Relaxed crystal structures

Nd2Ni2Al (Immm), relaxed in r2SCAN:
{"group": "Immm", "cell": {"a": 4.25, "b": 5.459, "c": 8.627}, "sites": [["Nd", "4i", 0, 0, 0.2998], ["Ni", "4g", 0, 0.2576, 0], ["Al", "2b", 0, 0.5, 0.5]]}

Nd2Ni2Sn (Immm), relaxed in r2SCAN:
{"group": "Immm", "cell": {"a": 4.335, "b": 5.709, "c": 8.626}, "sites": [["Nd", "4i", 0, 0, 0.2981], ["Ni", "4g", 0, 0.2894, 0], ["Sn", "2b", 0, 0.5, 0.5]]}

SmNi2Si2 (I4/mmm), relaxed in r2SCAN:
{"group": "I4/mmm", "cell": {"a": 4.003, "c": 9.509}, "sites": [["Sm", "2a", 0, 0, 0], ["Ni", "4d", 0, 0.5, 0.25], ["Si", "4e", 0, 0, 0.3696]]}

Nd2Ni2In (Cmmm), relaxed in r2SCAN:
{"group": "Cmmm", "cell": {"a": 3.97, "b": 14.524, "c": 3.821}, "sites": [["Nd", "4j", 0, 0.3633, 0.5], ["Ni", "4i", 0, 0.202, 0], ["In", "2a", 0, 0, 0]]}

LaN (Fm-3m), no spin, relaxed in r2SCAN:
{"group": "Fm-3m", "cell": {"a": 5.306}, "sites": [["La", "4a", 0, 0, 0], ["N", "4b", 0.5, 0.5, 0.5]]}

NdN (Fm-3m), no spin, relaxed in r2SCAN:
{"group": "Fm-3m", "cell": {"a": 5.157}, "sites": [["Nd", "4a", 0, 0, 0], ["N", "4b", 0.5, 0.5, 0.5]]}
